Relaxed structures: bilayer Zr5As2Te4

The layers stand free in vacuum.

One layer alone (2 As, 4 Te and 5 Zr atoms), relaxed in r2SCAN+rVV10:
11
Lattice="3.877 0 0 -1.9385 3.3575 0 0 0 54" pbc="T T F"
Te 1.938 1.119 28.631
Zr 0 2.238 30.484
As 0 0 31.982
Zr 1.938 1.119 33.434
Te 0 2.238 35.423
Zr 1.938 1.119 37.304
Te 0 0 39.185
Zr 1.938 1.119 41.173
As 0 2.238 42.625
Zr 0 0 44.124
Te 1.938 1.119 45.976
